Relaxed point defects in W4Se11In3 (P321)

Each is one defect in a periodic cell, named by the atoms that it adds and removes. Nearby atoms may have rearranged, and its site needn't be the most stable one. Unless it was free, the lattice is the bulk crystal's, which may come from another functional.

Se in place of one In atom (In17Se67W24, charge +1), relaxed in r2SCAN+rVV10:
108
Lattice="10.0106 5.7796 0 0 11.5593 0 0 0 22.3302" pbc="T T T"
Se 1.656 0.959 1.635
Se 3.333 3.841 1.631
Se 1.657 6.724 1.626
Se 4.998 6.737 1.628
Se 8.334 6.733 1.635
Se 3.329 9.623 1.625
Se 6.672 9.622 1.635
Se 9.998 9.619 1.64
Se 4.994 12.508 1.628
Se 8.329 12.509 1.632
Se 6.667 15.403 1.625
Se 10.007 15.401 1.626
W 1.661 4.799 3.281
W 5.003 4.809 3.277
W 3.319 7.697 3.274
W 6.664 7.698 3.285
W 9.998 7.694 3.292
W 1.665 10.588 3.277
W 4.997 10.579 3.279
W 8.333 10.588 3.293
W 3.328 13.474 3.282
W 6.658 13.48 3.278
W 10.001 13.473 3.274
W 8.334 16.361 3.277
Se 3.342 3.843 4.927
Se 1.655 6.723 4.924
Se 4.987 6.741 4.92
Se 8.328 6.719 4.932
Se 0.004 9.62 4.917
Se 3.328 9.62 4.932
Se 6.663 9.62 4.942
Se 10.006 9.621 4.942
Se 1.661 12.511 4.942
Se 4.995 12.502 4.921
Se 8.327 12.527 4.927
Se 6.668 15.402 4.933
Se 5.527 13.421 8.172
Se 5.604 5.754 8.269
Se 8.96 11.535 8.325
Se 8.894 15.432 8.29
Se 2.179 3.871 8.351
Se 8.96 7.676 8.409
Se 2.246 7.775 8.352
Se 5.523 9.817 8.542
Se 2.483 11.616 8.773
In 7.647 13.451 9.542
In 4.504 3.715 9.554
In 7.769 5.736 9.723
In 1.146 5.831 9.724
In 4.491 7.622 9.665
In 1.014 9.596 9.752
In 7.881 9.658 9.754
In 1.099 2.077 9.889
Se 4.092 10.85 10.351
In 4.409 3.889 12.347
In 7.79 13.485 12.337
In 4.447 7.67 12.436
In 1.121 5.82 12.511
In 7.772 5.789 12.506
In 1.046 9.626 12.518
In 7.828 9.662 12.525
In 1.06 2.015 12.646
In 4.381 11.598 13.059
Se 5.53 5.753 13.825
Se 8.885 11.63 13.847
Se 8.826 15.374 13.846
Se 2.278 3.921 13.895
Se 8.825 7.72 13.949
Se 2.254 7.753 13.856
Se 5.608 9.536 13.908
Se 5.614 13.634 13.854
Se 2.03 11.578 14.023
Se 0.014 1.921 17.425
Se 1.668 4.82 17.424
Se 5.005 4.806 17.421
Se 8.344 4.818 17.421
Se 0.004 7.701 17.416
Se 3.348 7.701 17.424
Se 6.678 7.7 17.416
Se 1.668 10.582 17.432
Se 5.004 10.598 17.424
Se 8.344 10.585 17.42
Se 3.341 13.481 17.416
Se 6.685 13.481 17.423
W 0.005 3.848 19.073
W 3.338 3.848 19.07
W 1.674 6.742 19.073
W 5.014 6.734 19.072
W 8.349 6.741 19.071
W -0.001 9.625 19.074
W 3.343 9.625 19.077
W 6.677 9.627 19.07
W 1.678 12.514 19.074
W 5.012 12.522 19.072
W 8.351 12.514 19.07
W 6.679 15.409 19.071
Se 0.007 1.921 20.723
Se 1.671 4.814 20.723
Se 5.008 4.809 20.722
Se 0.003 7.7 20.723
Se 3.345 7.699 20.725
Se 6.679 7.702 20.721
Se 1.67 10.588 20.725
Se 5.011 10.594 20.722
Se 8.345 10.589 20.722
Se 3.342 13.482 20.722
Se 6.682 13.481 20.721
Se 8.344 16.374 20.723

Se in place of one In atom (In17Se67W24, charge -1), loosely relaxed in r2SCAN+rVV10:
108
Lattice="10.0106 5.7796 0 0 11.5593 0 0 0 22.3302" pbc="T T T"
Se 0.014 3.844 1.622
Se 3.349 3.848 1.627
Se 1.674 6.734 1.623
Se 5.008 6.742 1.623
Se 8.349 6.738 1.625
Se 0.009 9.631 1.621
Se 3.341 9.627 1.62
Se 6.686 9.628 1.61
Se 1.672 12.523 1.63
Se 5.006 12.518 1.619
Se 8.345 12.528 1.614
Se 6.678 15.413 1.62
W 0.002 1.923 3.283
W 1.677 4.808 3.276
W 5.016 4.817 3.276
W 0.005 7.704 3.269
W 3.338 7.704 3.275
W 6.68 7.706 3.27
W 1.677 10.594 3.274
W 5.015 10.586 3.264
W 8.356 10.599 3.258
W 3.342 13.481 3.279
W 6.672 13.488 3.27
W 8.347 16.369 3.273
Se 0.003 3.853 4.93
Se 3.355 3.851 4.928
Se 1.669 6.732 4.924
Se 8.339 6.732 4.928
Se 5.009 6.751 4.925
Se 0.014 9.628 4.919
Se 3.347 9.63 4.93
Se 6.701 9.638 4.904
Se 1.673 12.518 4.939
Se 5.011 12.504 4.916
Se 8.341 12.528 4.914
Se 6.682 15.408 4.932
Se 5.596 9.483 8.019
Se 5.582 13.515 8.092
Se 8.946 11.551 8.343
Se 2.214 3.848 8.397
Se 5.576 5.753 8.387
Se 9.1 7.603 8.437
Se 2.209 7.762 8.437
Se 9.008 15.438 8.411
Se 2.761 11.559 8.971
In 7.669 9.588 9.483
In 4.539 3.693 9.616
In 4.534 7.812 9.64
In 7.634 13.463 9.561
In 1.122 5.787 9.747
In 7.787 5.753 9.732
In 1.217 1.979 9.915
In 1.148 9.646 9.884
Se 4.403 11.115 10.631
In 7.628 9.683 12.305
In 4.376 3.853 12.409
In 4.407 7.753 12.417
In 7.625 13.483 12.368
In 1.065 5.816 12.512
In 7.714 5.79 12.503
In 0.995 9.654 12.643
In 0.988 2.02 12.655
In 4.143 11.616 13.143
Se 8.782 11.573 13.743
Se 5.462 5.793 13.812
Se 8.692 7.816 13.845
Se 2.21 3.927 13.921
Se 2.212 7.725 13.89
Se 5.548 9.59 13.949
Se 8.725 15.359 13.871
Se 5.511 13.614 13.977
Se 1.828 11.635 14.202
Se 0.018 1.908 17.408
Se 1.674 4.81 17.415
Se 5.012 4.794 17.409
Se 0.009 7.689 17.409
Se 3.355 7.69 17.417
Se 6.683 7.688 17.405
Se 1.676 10.56 17.435
Se 5.008 10.587 17.418
Se 8.349 10.574 17.408
Se 3.345 13.467 17.406
Se 6.694 13.467 17.417
Se 8.351 16.365 17.414
W 0.01 3.835 19.061
W 3.344 3.836 19.06
W 1.68 6.731 19.066
W 5.02 6.721 19.063
W 8.354 6.73 19.062
W 0.003 9.611 19.072
W 3.352 9.611 19.076
W 6.682 9.615 19.061
W 1.681 12.501 19.064
W 5.017 12.51 19.065
W 8.358 12.5 19.065
W 6.684 15.396 19.063
Se 0.013 1.91 20.714
Se 1.677 4.8 20.714
Se 5.013 4.796 20.715
Se 0.01 7.686 20.721
Se 3.353 7.684 20.721
Se 6.685 7.69 20.714
Se 1.676 10.576 20.722
Se 5.019 10.584 20.719
Se 8.352 10.574 20.715
Se 3.346 13.471 20.715
Se 6.688 13.469 20.716
Se 8.347 16.364 20.718

Se in place of one In atom (In17Se67W24, charge -3), loosely relaxed in r2SCAN+rVV10:
108
Lattice="10.0106 5.7796 0 0 11.5593 0 0 0 22.3302" pbc="T T T"
Se 1.668 0.977 1.645
Se 0.006 3.865 1.649
Se 6.682 9.64 1.645
Se 3.35 3.867 1.653
Se 6.677 3.866 1.652
Se 8.34 6.749 1.654
Se 1.67 6.751 1.656
Se 5.006 6.758 1.659
Se 0.009 9.646 1.655
Se 3.339 9.641 1.656
Se 5.008 12.526 1.651
Se 8.344 12.543 1.652
W 3.336 1.936 3.296
W 1.675 4.822 3.303
W 5.018 4.831 3.309
W 8.345 4.821 3.305
W 0.004 7.722 3.306
W 3.334 7.716 3.311
W 6.676 7.722 3.308
W 10.01 7.719 3.299
W 1.674 10.617 3.307
W 5.015 10.594 3.302
W 8.346 10.611 3.295
W 6.67 13.504 3.305
Se 5.002 12.521 4.948
Se 1.665 0.987 4.956
Se 0.002 3.864 4.961
Se 3.352 3.86 4.958
Se 6.681 3.861 4.975
Se 1.665 6.742 4.96
Se 8.344 6.746 4.96
Se 5.007 6.764 4.968
Se 0.016 9.65 4.967
Se 3.341 9.644 4.97
Se 6.693 9.646 4.959
Se 8.337 12.543 4.956
Se 5.591 13.563 8.001
Se 5.46 9.646 8.084
Se 2.238 11.477 8.069
Se 2.213 3.838 8.403
Se 2.191 7.663 8.442
Se 8.91 7.727 8.422
Se 8.872 11.545 8.417
Se 5.509 5.797 8.466
Se 8.924 15.357 8.476
In 1.265 1.706 9.594
In 4.523 3.628 9.634
In 7.514 9.639 9.588
In 7.519 13.432 9.648
In 7.785 5.77 9.692
In 4.491 7.907 9.66
In 1.251 9.775 9.668
In 1.077 5.729 9.765
Se 4.48 11.681 10.819
In 1.161 1.852 12.386
In 4.481 3.752 12.413
In 4.483 7.807 12.444
In 7.661 9.633 12.389
In 7.633 13.477 12.43
In 1.09 5.78 12.508
In 7.781 5.782 12.46
In 1.168 9.731 12.451
In 4.439 11.572 13.256
Se 2.233 3.82 13.793
Se 5.518 5.787 13.769
Se 2.227 7.739 13.815
Se 8.903 7.741 13.768
Se 8.826 11.56 13.787
Se 8.908 15.375 13.77
Se 5.673 9.462 14.157
Se 1.991 11.612 14.15
Se 5.631 13.702 14.177
Se 0.018 1.912 17.388
Se 1.675 4.814 17.39
Se 5.015 4.799 17.388
Se 0.008 7.695 17.391
Se 3.355 7.697 17.394
Se 6.687 7.694 17.386
Se 1.673 10.569 17.409
Se 5.008 10.598 17.406
Se 8.347 10.581 17.393
Se 3.348 13.473 17.389
Se 6.7 13.469 17.413
Se 8.35 16.368 17.392
W 0.011 3.84 19.045
W 3.345 3.842 19.043
W 1.682 6.736 19.047
W 5.021 6.728 19.045
W 8.356 6.735 19.046
W 6.681 9.62 19.047
W 1.682 12.507 19.048
W 0.004 9.618 19.055
W 3.348 9.619 19.057
W 5.018 12.519 19.057
W 8.361 12.505 19.059
W 6.685 15.402 19.05
Se 0.014 1.916 20.699
Se 1.678 4.807 20.697
Se 5.012 4.804 20.699
Se 0.015 7.694 20.708
Se 3.353 7.691 20.703
Se 6.685 7.694 20.699
Se 1.676 10.583 20.707
Se 5.016 10.589 20.707
Se 8.353 10.576 20.704
Se 3.343 13.48 20.702
Se 6.69 13.477 20.709
Se 8.349 16.371 20.704

Se in place of one In atom (In17Se67W24, charge -2, atomic moments summing to 0.6 μB), loosely relaxed in r2SCAN+rVV10:
108
Lattice="10.0106 5.7796 0 0 11.5593 0 0 0 22.3302" pbc="T T T"
Se 1.666 0.984 1.621
Se 3.346 3.877 1.627
Se 6.679 3.871 1.628
Se 1.667 6.757 1.635
Se 5.006 6.765 1.635
Se 8.34 6.757 1.63
Se 0.008 9.648 1.633
Se 3.337 9.648 1.631
Se 6.683 9.648 1.636
Se 10.009 9.656 1.633
Se 5.011 12.533 1.625
Se 8.343 12.541 1.638
W 3.34 1.946 3.266
W 1.672 4.829 3.283
W 5.016 4.837 3.283
W 8.347 4.829 3.28
W 0.002 7.725 3.287
W 3.332 7.725 3.285
W 6.676 7.724 3.287
W 10.007 7.727 3.276
W 1.674 10.622 3.283
W 5.007 10.605 3.28
W 8.343 10.617 3.293
W 6.67 13.509 3.284
Se 1.669 0.999 4.918
Se 0.004 3.868 4.943
Se 3.352 3.866 4.93
Se 6.682 3.872 4.944
Se 1.666 6.75 4.938
Se 5.003 6.767 4.934
Se 8.345 6.75 4.934
Se 6.676 9.65 4.949
Se 0.014 9.656 4.94
Se 3.337 9.652 4.944
Se 4.998 12.53 4.922
Se 8.335 12.553 4.94
Se 2.059 11.511 8.004
Se 5.61 13.601 7.991
Se 2.187 3.869 8.403
Se 5.503 5.886 8.419
Se 2.216 7.707 8.428
Se 8.778 7.801 8.402
Se 8.869 11.539 8.399
Se 8.906 15.38 8.491
Se 5.254 10.063 8.724
In 1.16 1.758 9.554
In 4.52 3.685 9.583
In 7.545 13.448 9.631
In 7.757 5.792 9.698
In 1.242 9.79 9.691
In 1.071 5.786 9.755
In 4.442 7.841 9.781
In 7.61 9.694 9.757
Se 4.159 11.827 10.72
In 1.149 1.817 12.357
In 4.498 3.738 12.379
In 7.672 13.423 12.425
In 1.087 5.778 12.512
In 7.769 5.779 12.469
In 4.448 7.684 12.549
In 7.777 9.6 12.529
In 1.155 9.675 12.472
In 4.44 11.487 13.178
Se 2.243 3.786 13.733
Se 5.542 5.707 13.835
Se 8.938 7.668 13.842
Se 8.88 15.351 13.753
Se 2.195 7.71 13.887
Se 8.87 11.571 13.874
Se 5.669 9.434 14.118
Se 2.014 11.583 14.109
Se 5.613 13.606 14.091
Se 0.043 1.897 17.394
Se 1.699 4.797 17.391
Se 5.037 4.783 17.395
Se 0.031 7.68 17.392
Se 3.38 7.681 17.398
Se 6.709 7.678 17.391
Se 1.698 10.555 17.41
Se 5.031 10.583 17.409
Se 8.37 10.563 17.397
Se 3.371 13.458 17.392
Se 6.721 13.456 17.409
Se 8.374 16.354 17.394
W 0.035 3.825 19.046
W 3.367 3.826 19.046
W 1.704 6.72 19.046
W 5.044 6.712 19.048
W 8.379 6.719 19.048
W 6.704 9.604 19.049
W 0.028 9.603 19.054
W 3.371 9.604 19.058
W 1.706 12.491 19.05
W 5.041 12.504 19.057
W 8.383 12.49 19.055
W 6.709 15.387 19.051
Se 0.037 1.901 20.7
Se 1.7 4.793 20.698
Se 5.036 4.788 20.701
Se 0.036 7.678 20.705
Se 3.375 7.675 20.703
Se 6.708 7.679 20.701
Se 1.699 10.567 20.708
Se 5.039 10.574 20.707
Se 8.375 10.563 20.703
Se 3.367 13.464 20.704
Se 6.714 13.462 20.707
Se 8.373 16.355 20.704

Se in place of one W atom (In18Se67W23, charge -2), loosely relaxed in r2SCAN+rVV10:
108
Lattice="10.0106 5.7796 0 0 11.5593 0 0 0 22.3302" pbc="T T T"
Se 5.209 12.463 1.548
Se 1.493 0.947 1.608
Se 3.33 3.945 1.625
Se 6.628 3.85 1.65
Se 8.265 6.708 1.596
Se 1.667 6.784 1.619
Se 4.975 6.781 1.619
Se 6.713 9.6 1.62
Se 3.332 9.673 1.64
Se 8.395 12.497 1.603
Se 9.966 15.405 1.62
Se 0.031 3.854 1.652
W 8.3 4.809 3.282
W 1.673 4.889 3.28
W 4.992 4.883 3.284
W 3.317 7.739 3.282
W 6.651 7.694 3.282
W 9.854 7.685 3.285
W 1.584 10.575 3.284
W 5.095 10.564 3.284
W 8.368 10.588 3.281
Se 3.41 12.75 3.291
W 6.794 13.474 3.283
W 10.004 13.49 3.278
Se 6.63 3.849 4.922
Se 0.032 3.857 4.916
Se 3.334 3.925 4.918
Se 1.664 6.78 4.937
Se 4.972 6.787 4.943
Se 6.723 9.598 4.94
Se 3.332 9.671 4.931
Se 9.97 15.401 4.938
Se 1.485 0.947 4.965
Se 8.261 6.701 4.966
Se 5.218 12.445 5.031
Se 8.397 12.501 4.953
Se 2.23 3.879 8.29
Se 5.561 5.789 8.37
Se 8.897 7.726 8.384
Se 2.218 7.751 8.386
Se 5.548 9.658 8.389
Se 2.22 11.578 8.394
Se 8.89 11.576 8.381
Se 5.563 13.498 8.391
Se 8.884 15.434 8.404
In 1.121 1.985 9.73
In 4.421 3.87 9.717
In 1.127 5.775 9.707
In 4.445 7.714 9.734
In 7.781 9.65 9.743
In 7.771 5.808 9.755
In 1.1 9.664 9.766
In 4.437 11.577 9.756
In 7.782 13.497 9.758
In 1.115 1.89 12.516
In 4.451 3.84 12.508
In 1.13 5.748 12.493
In 7.798 5.766 12.535
In 4.456 7.694 12.515
In 1.111 9.627 12.542
In 7.796 9.619 12.521
In 4.456 11.544 12.538
In 7.797 13.475 12.537
Se 2.232 3.825 13.889
Se 5.564 5.772 13.892
Se 2.226 7.68 13.883
Se 8.901 7.697 13.906
Se 5.577 9.61 13.901
Se 2.24 11.546 13.923
Se 8.924 11.545 13.888
Se 5.563 13.478 13.901
Se 8.905 15.398 13.923
Se 0.013 1.928 17.429
Se 3.339 1.929 17.421
Se 1.669 4.822 17.427
Se 5 4.808 17.429
Se 8.34 4.825 17.427
Se 0.003 7.705 17.42
Se 3.348 7.703 17.428
Se 6.676 7.705 17.419
Se 1.666 10.589 17.429
Se 5.003 10.606 17.426
Se 8.34 10.589 17.427
Se 6.685 13.487 17.428
W 0.007 3.855 19.077
W 3.334 3.852 19.081
W 6.677 3.855 19.076
W 1.673 6.741 19.077
W 5.012 6.737 19.077
W 8.347 6.746 19.075
W 3.341 9.632 19.075
W 6.671 9.631 19.074
W 1.677 12.52 19.077
W 5.01 12.527 19.077
W 8.347 12.519 19.076
W 10.008 15.411 19.075
Se 0.006 1.927 20.731
Se 1.672 4.818 20.741
Se 5.004 4.812 20.738
Se 8.344 4.82 20.732
Se 0.003 7.706 20.728
Se 3.343 7.705 20.73
Se 6.677 7.706 20.729
Se 1.671 10.592 20.73
Se 5.006 10.599 20.73
Se 8.342 10.592 20.732
Se 3.34 13.487 20.737
Se 6.681 13.487 20.73

Se in place of one W atom (In18Se67W23, charge -4), loosely relaxed in r2SCAN+rVV10:
108
Lattice="10.0106 5.7796 0 0 11.5593 0 0 0 22.3302" pbc="T T T"
Se 1.865 12.47 1.501
Se 3.292 3.859 1.605
Se 6.62 3.85 1.588
Se 4.922 6.723 1.559
Se 8.164 6.727 1.567
Se 1.631 6.782 1.582
Se 3.366 9.605 1.586
Se 6.701 9.642 1.617
Se 9.991 9.726 1.582
Se 5.053 12.499 1.568
Se 8.333 12.577 1.586
Se 10.004 15.462 1.608
W 4.96 4.825 3.245
W 8.249 4.798 3.247
W 1.65 4.879 3.239
W 3.303 7.697 3.247
W 6.512 7.693 3.247
W 5.022 10.589 3.245
W 8.339 10.683 3.247
W 3.454 13.483 3.24
W 6.657 13.497 3.249
W 9.988 13.523 3.248
Se 0.07 1.208 3.277
W 1.756 10.582 3.25
Se 3.294 3.859 4.873
Se 6.617 3.851 4.914
Se 4.918 6.722 4.936
Se 8.151 6.725 4.928
Se 1.627 6.771 4.909
Se 3.371 9.6 4.911
Se 6.704 9.646 4.876
Se 9.994 9.724 4.895
Se 5.048 12.494 4.924
Se 8.333 12.579 4.911
Se 10.009 15.46 4.891
Se 1.868 12.482 4.992
Se 2.587 11.244 8.215
Se 9.187 7.509 8.284
Se 2.331 3.783 8.398
Se 9.025 11.483 8.429
Se 5.687 5.693 8.488
Se 2.42 7.61 8.459
Se 5.661 13.373 8.5
Se 8.99 15.317 8.475
Se 6.026 9.429 8.607
In 1.461 1.602 9.676
In 1.272 9.576 9.736
In 4.522 3.762 9.795
In 1.23 5.689 9.794
In 7.963 5.78 9.778
In 4.689 11.313 9.83
In 7.905 13.355 9.83
In 4.629 7.657 9.862
In 8.424 9.405 10.03
In 0.613 2.329 12.29
In 1.022 9.763 12.519
In 4.336 3.863 12.551
In 0.986 5.844 12.557
In 7.72 5.921 12.573
In 4.345 7.773 12.64
In 7.335 9.855 12.634
In 4.128 11.614 12.574
In 7.697 13.483 12.585
Se 1.82 11.877 13.797
Se 2.114 3.895 13.884
Se 5.472 5.788 13.921
Se 2.07 7.807 13.926
Se 5.439 13.481 13.907
Se 8.794 15.474 13.881
Se 8.579 7.885 14.028
Se 8.83 11.628 14.015
Se 5.127 9.733 14.165
Se 0.012 1.934 17.408
Se 3.339 1.934 17.405
Se 1.665 4.83 17.411
Se 5.002 4.816 17.412
Se 8.341 4.836 17.408
Se 0 7.709 17.402
Se 3.35 7.714 17.409
Se 6.673 7.718 17.405
Se 1.673 10.598 17.399
Se 5.006 10.62 17.431
Se 8.338 10.589 17.416
Se 6.685 13.491 17.414
W 0.002 3.859 19.067
W 3.335 3.861 19.061
W 6.678 3.863 19.061
W 5.013 6.745 19.063
W 1.673 6.752 19.06
W 8.347 6.758 19.06
W 0.004 9.64 19.052
W 3.338 9.641 19.064
W 6.674 9.639 19.07
W 1.675 12.524 19.061
W 5.007 12.541 19.073
W 8.349 12.52 19.063
Se 0.006 1.933 20.721
Se 3.335 1.937 20.72
Se 1.666 4.826 20.722
Se 5.007 4.82 20.718
Se 8.349 4.827 20.712
Se 0.003 7.716 20.712
Se 3.342 7.711 20.715
Se 6.675 7.712 20.721
Se 1.667 10.599 20.715
Se 5.003 10.608 20.728
Se 8.348 10.598 20.729
Se 6.684 13.496 20.717

Se in place of one W atom (In18Se67W23, charge -1, atomic moments summing to 0.8 μB), relaxed in r2SCAN+rVV10:
108
Lattice="10.0106 5.7796 0 0 11.5593 0 0 0 22.3302" pbc="T T T"
Se 1.482 0.931 1.588
Se 3.333 3.94 1.646
Se 6.627 3.851 1.645
Se 8.264 6.71 1.6
Se 1.67 6.792 1.614
Se 4.981 6.79 1.617
Se 6.717 9.606 1.613
Se 3.333 9.67 1.634
Se 5.2 12.469 1.565
Se 8.401 12.497 1.607
Se 9.964 15.403 1.617
Se 0.036 3.851 1.651
W 8.299 4.805 3.281
W 1.686 4.897 3.28
W 4.983 4.887 3.281
W 3.319 7.742 3.28
W 6.652 7.711 3.279
W 9.866 7.68 3.283
W 1.582 10.57 3.281
W 5.094 10.558 3.282
W 8.37 10.585 3.28
Se 3.371 12.724 3.286
W 6.787 13.474 3.281
W 10.01 13.493 3.275
Se 0.036 3.853 4.915
Se 3.337 3.942 4.913
Se 6.628 3.851 4.922
Se 1.666 6.789 4.937
Se 4.977 6.797 4.94
Se 6.725 9.605 4.943
Se 3.333 9.668 4.933
Se 8.402 12.502 4.946
Se 9.968 15.4 4.937
Se 1.474 0.934 4.977
Se 8.259 6.703 4.959
Se 5.204 12.459 5.004
Se 2.225 3.858 8.339
Se 5.572 5.786 8.381
Se 2.226 7.724 8.393
Se 8.903 7.72 8.396
Se 5.559 9.642 8.389
Se 2.23 11.56 8.395
Se 8.899 11.559 8.389
Se 5.573 13.49 8.396
Se 8.894 15.421 8.397
In 1.125 1.947 9.742
In 4.438 3.862 9.727
In 1.124 5.767 9.73
In 4.453 7.708 9.746
In 7.786 5.789 9.756
In 1.11 9.642 9.759
In 7.783 9.64 9.754
In 4.451 11.562 9.757
In 7.793 13.488 9.757
In 1.116 1.922 12.522
In 4.444 3.853 12.511
In 1.118 5.768 12.512
In 7.788 5.775 12.535
In 4.454 7.703 12.526
In 1.11 9.632 12.537
In 7.786 9.625 12.532
In 4.451 11.554 12.536
In 7.789 13.484 12.534
Se 2.231 3.848 13.894
Se 5.56 5.777 13.895
Se 2.224 7.698 13.889
Se 8.901 7.702 13.9
Se 5.566 9.627 13.905
Se 2.226 11.564 13.903
Se 8.908 11.559 13.892
Se 5.556 13.492 13.893
Se 8.901 15.41 13.909
Se 0.012 1.927 17.426
Se 3.339 1.928 17.42
Se 1.669 4.823 17.426
Se 5.001 4.808 17.426
Se 8.339 4.824 17.425
Se 0.003 7.705 17.417
Se 3.348 7.704 17.426
Se 6.675 7.705 17.418
Se 1.666 10.589 17.426
Se 5.003 10.605 17.426
Se 8.341 10.588 17.425
Se 6.684 13.486 17.427
W 0.005 3.854 19.075
W 3.336 3.852 19.079
W 6.675 3.855 19.075
W 1.673 6.745 19.074
W 5.011 6.736 19.074
W 8.347 6.746 19.073
W 3.34 9.632 19.074
W 6.673 9.631 19.073
W 1.676 12.519 19.075
W 5.009 12.527 19.075
W 8.349 12.519 19.073
W 10.009 15.411 19.073
Se 0.005 1.926 20.727
Se 3.339 1.927 20.733
Se 1.671 4.819 20.734
Se 5.003 4.813 20.734
Se 8.342 4.82 20.727
Se 0.003 7.706 20.725
Se 3.343 7.705 20.727
Se 6.676 7.706 20.725
Se 1.669 10.592 20.727
Se 5.006 10.598 20.726
Se 8.343 10.592 20.727
Se 6.681 13.486 20.727
